Relaxed structures from a DFT study of one Rh atom on free-standing monolayer 1H-WS2 with one S vacancy in the upper face

They can include metastable forms and reference structures, such as a clean host or a free molecule. Learned potentials proposed many of the starting structures, and made any amorphous part.

A slab (RhS53W27, net moment 3 μB), relaxed in r2SCAN+rVV10:
81
Lattice="14.2655 8.2362 0 -14.2655 8.2362 0 0 0 17" pbc="T T F"
S -0.012 0.014 6.771
S -1.601 2.782 6.809
S 1.589 2.781 6.812
S -9.495 5.5 6.843
S -0.004 5.535 6.841
S -11.084 8.255 6.813
S 11.088 8.262 6.821
S -1.586 13.74 6.82
S 1.588 13.729 6.809
S -4.761 2.765 6.856
S 4.753 2.766 6.864
S -6.338 5.513 6.863
S -3.178 5.521 6.855
S 3.174 5.512 6.863
S 6.338 5.509 6.873
S 9.504 5.51 6.86
S -7.927 8.262 6.865
S -4.76 8.264 6.872
S -1.592 8.267 6.862
S 1.586 8.261 6.861
S 4.758 8.252 6.871
S 7.927 8.255 6.867
S -6.345 11.003 6.873
S -3.173 11.006 6.866
S -0.005 11 6.855
S 3.173 10.994 6.856
S 6.344 10.994 6.863
W -1.56 0.939 8.347
W 1.544 0.916 8.328
W 0.013 14.683 8.348
W -6.339 3.68 8.425
W -3.17 3.681 8.408
W -0.01 3.682 8.378
W 3.156 3.672 8.415
W 6.334 3.679 8.435
W -11.103 6.42 8.38
W -7.929 6.426 8.421
W -4.757 6.429 8.429
W -1.589 6.431 8.417
W 1.582 6.427 8.419
W 4.752 6.423 8.435
W 7.929 6.427 8.431
W 11.111 6.436 8.397
W -9.529 9.167 8.417
W -6.348 9.174 8.436
W -3.172 9.179 8.432
W -0.002 9.176 8.424
W 3.17 9.173 8.428
W 6.345 9.169 8.433
W 9.524 9.173 8.418
W -4.755 11.922 8.431
W -1.58 11.93 8.416
W 1.583 11.92 8.408
W 4.755 11.915 8.418
S -1.555 2.726 9.94
S 1.524 2.711 9.937
S -11.18 8.234 9.939
S 1.562 13.795 9.941
S -4.745 2.765 9.981
S 4.733 2.756 9.987
S -9.528 5.516 9.968
S -6.345 5.512 9.988
S -3.165 5.503 9.982
S -0.006 5.498 9.966
S 3.155 5.498 9.987
S 6.341 5.511 9.997
S 9.532 5.525 9.981
S -7.948 8.254 9.988
S -4.758 8.259 9.995
S -1.585 8.257 9.988
S 1.582 8.256 9.987
S 4.754 8.257 9.995
S 7.944 8.259 9.992
S 11.172 8.26 9.953
S -6.342 11.006 9.998
S -3.161 11.018 9.991
S 0.002 11.014 9.98
S 3.164 11.013 9.982
S 6.339 11.005 9.989
S -1.546 13.811 9.952
Rh 0.057 0.06 10.229

A slab (RhS53W27, net moment 3 μB), relaxed in r2SCAN+rVV10:
81
Lattice="14.2655 8.2362 0 -14.2655 8.2362 0 0 0 17" pbc="T T F"
Rh -1.688 0.974 6.269
S -1.558 2.883 7.436
S 10.989 8.143 7.437
S -14.205 8.201 7.362
S 1.618 2.755 7.516
S -11.095 8.266 7.53
S -1.578 13.693 7.516
S 1.558 13.711 7.531
S -4.757 2.745 7.554
S -9.512 5.491 7.571
S -6.341 5.496 7.589
S -3.175 5.51 7.579
S 0.019 5.525 7.57
S 3.179 5.496 7.597
S 6.334 5.486 7.601
S -7.927 8.241 7.592
S -4.758 8.239 7.607
S -1.584 8.243 7.601
S 1.591 8.243 7.605
S 4.751 8.236 7.608
S 7.905 8.229 7.58
S -9.499 10.986 7.59
S -6.344 10.972 7.605
S -3.171 10.97 7.597
S 0.001 10.969 7.59
S 3.165 10.979 7.592
S 6.334 10.978 7.589
S -4.777 13.692 7.57
W -1.508 0.87 8.971
W 1.506 0.909 9.025
W -0.035 14.713 9.025
W -3.158 3.644 9.103
W 0.028 3.649 9.083
W 3.167 3.647 9.14
W -6.335 3.656 9.137
W -11.133 6.427 9.092
W -7.937 6.407 9.147
W -1.58 6.4 9.146
W 7.932 6.403 9.147
W 9.53 9.147 9.104
W -9.53 9.153 9.14
W -1.575 11.905 9.14
W 1.573 11.912 9.14
W 4.747 11.905 9.147
W -3.147 14.622 9.083
W -4.754 6.401 9.158
W 1.591 6.406 9.159
W 4.756 6.403 9.17
W -6.348 9.146 9.17
W -3.168 9.151 9.17
W 0.002 9.153 9.166
W 3.17 9.16 9.17
W 6.344 9.151 9.159
W -7.927 11.893 9.166
W -4.753 11.89 9.159
S -1.524 2.63 10.588
S -11.211 8.243 10.642
S 11.225 8.24 10.588
S 1.52 13.823 10.642
S -4.727 2.728 10.679
S 1.534 2.663 10.654
S -9.556 5.516 10.687
S -6.347 5.481 10.71
S -3.155 5.453 10.7
S 0.002 5.451 10.694
S 3.163 5.469 10.722
S 6.352 5.493 10.725
S -7.957 8.229 10.718
S -4.757 8.227 10.73
S -1.581 8.223 10.725
S 1.586 8.235 10.73
S 4.762 8.241 10.731
S 7.964 8.241 10.7
S -9.528 10.969 10.717
S -6.339 10.98 10.731
S -3.155 10.997 10.722
S 0.001 11.001 10.717
S 3.159 11.011 10.718
S 6.345 10.992 10.71
S -4.721 13.744 10.694
S -1.54 13.812 10.654

A slab (RhS53W27, net moment 3 μB), relaxed in r2SCAN+rVV10:
81
Lattice="14.2655 8.2362 0 -14.2655 8.2362 0 0 0 17" pbc="T T F"
Rh -0.001 3.616 6.289
S -1.7 2.665 7.436
S 1.697 2.665 7.436
S -0.001 16.453 7.389
S -0.001 5.547 7.492
S -11.078 8.213 7.504
S 11.076 8.213 7.504
S -1.567 13.701 7.517
S 1.564 13.701 7.517
S -6.349 5.47 7.583
S -3.193 5.467 7.556
S 3.191 5.467 7.556
S 6.346 5.47 7.583
S -7.921 8.216 7.577
S -4.76 8.219 7.589
S -1.598 8.221 7.575
S 1.595 8.221 7.575
S 4.758 8.219 7.589
S 7.919 8.216 7.577
S -9.486 10.962 7.568
S -6.336 10.958 7.587
S -3.167 10.962 7.578
S -0.001 10.956 7.57
S 3.165 10.962 7.578
S 6.334 10.958 7.587
S 9.484 10.962 7.568
S -4.763 13.698 7.564
S 4.76 13.698 7.564
W -0.001 3.57 9.038
W -12.735 9.091 8.988
W 12.733 9.091 8.988
W -0.001 14.714 9.02
W -3.178 3.631 9.111
W 3.176 3.631 9.111
W -7.937 6.388 9.14
W -4.759 6.381 9.142
W -1.608 6.364 9.115
W 1.606 6.364 9.115
W 4.757 6.381 9.142
W 7.935 6.388 9.14
W -9.527 9.129 9.12
W -3.169 9.135 9.147
W -0.001 9.126 9.133
W 3.167 9.135 9.147
W 9.525 9.128 9.12
W -7.921 11.875 9.146
W -4.747 11.88 9.142
W -1.573 11.894 9.124
W 1.571 11.894 9.124
W 4.745 11.88 9.142
W 7.919 11.875 9.146
W -3.145 14.634 9.085
W 3.143 14.634 9.085
W -6.346 9.13 9.152
W 6.344 9.13 9.152
S -1.527 2.64 10.599
S 1.525 2.64 10.599
S -0.001 5.386 10.621
S -11.204 8.221 10.63
S 11.202 8.221 10.63
S -1.53 13.8 10.638
S 1.528 13.8 10.638
S -3.162 5.445 10.693
S 3.16 5.445 10.693
S -6.349 5.472 10.707
S 6.347 5.472 10.707
S -7.954 8.217 10.703
S -4.754 8.213 10.711
S -1.58 8.193 10.693
S 1.578 8.193 10.693
S 4.752 8.213 10.711
S 7.952 8.217 10.703
S -9.527 10.95 10.693
S -6.334 10.966 10.711
S -3.152 10.981 10.703
S -0.001 10.971 10.692
S 3.15 10.981 10.703
S 6.332 10.966 10.711
S 9.525 10.95 10.693
S -4.717 13.728 10.683
S 4.715 13.728 10.683

A slab (RhS53W27, net moment 3 μB), relaxed in r2SCAN+rVV10:
81
Lattice="14.2655 8.2362 0 -14.2655 8.2362 0 0 0 17" pbc="T T F"
S -0.004 0.498 6.415
S -1.65 2.916 6.805
S 1.648 2.916 6.804
S -4.758 2.759 6.945
S 4.757 2.76 6.945
S -0.001 5.628 6.926
S -11.105 8.199 6.923
S 11.103 8.192 6.927
S -6.352 5.5 6.975
S 6.351 5.499 6.976
S -3.185 5.57 6.956
S 3.183 5.57 6.956
S -7.951 8.244 6.98
S 7.95 8.242 6.981
S -4.778 8.257 7.008
S 4.777 8.256 7.007
S -6.348 10.987 7.003
S 3.193 10.972 7.049
S 6.347 10.986 7
S -1.572 8.318 7.055
S 1.569 8.317 7.054
S -3.194 10.974 7.053
S -4.726 13.722 7.055
S 4.727 13.723 7.05
S -0.003 11.045 7.238
S -1.576 13.671 7.238
S 1.587 13.662 7.216
Rh 0.025 15.269 8.018
W -1.488 1.063 8.249
W 1.481 1.065 8.25
W 0 3.737 8.391
W -6.316 3.665 8.537
W -3.172 3.711 8.481
W 3.17 3.711 8.481
W 6.315 3.665 8.538
W -4.772 6.413 8.544
W -1.594 6.443 8.545
W 1.591 6.443 8.545
W 4.77 6.413 8.544
W -9.568 9.172 8.509
W 9.566 9.171 8.51
W -11.1 6.416 8.637
W -7.918 6.418 8.551
W 7.917 6.417 8.554
W 11.095 6.418 8.645
W -3.216 9.137 8.613
W 3.213 9.136 8.611
W -6.385 9.154 8.562
W 6.383 9.154 8.561
W -4.797 11.868 8.614
W 4.795 11.868 8.61
W -0.001 9.164 8.676
W -1.778 11.81 8.79
W 1.775 11.808 8.786
W 0.001 13.654 9.578
S -1.509 2.736 9.946
S 1.508 2.737 9.947
S -11.3 8.344 9.995
S 11.294 8.346 9.999
S -4.702 2.757 10.075
S 4.699 2.756 10.076
S -9.432 5.51 10.137
S -6.332 5.486 10.108
S -3.169 5.49 10.091
S -0.001 5.474 10.059
S 3.167 5.49 10.091
S 6.329 5.487 10.11
S 9.428 5.509 10.143
S -4.825 8.201 10.136
S 4.822 8.202 10.134
S -8 8.255 10.104
S 7.996 8.257 10.104
S -6.421 10.972 10.138
S 6.418 10.973 10.136
S -1.615 8.207 10.178
S 1.613 8.208 10.177
S -3.353 10.858 10.268
S 3.351 10.857 10.263
S -0.001 10.996 10.295
S -2.029 13.558 10.585
S 2.031 13.554 10.582
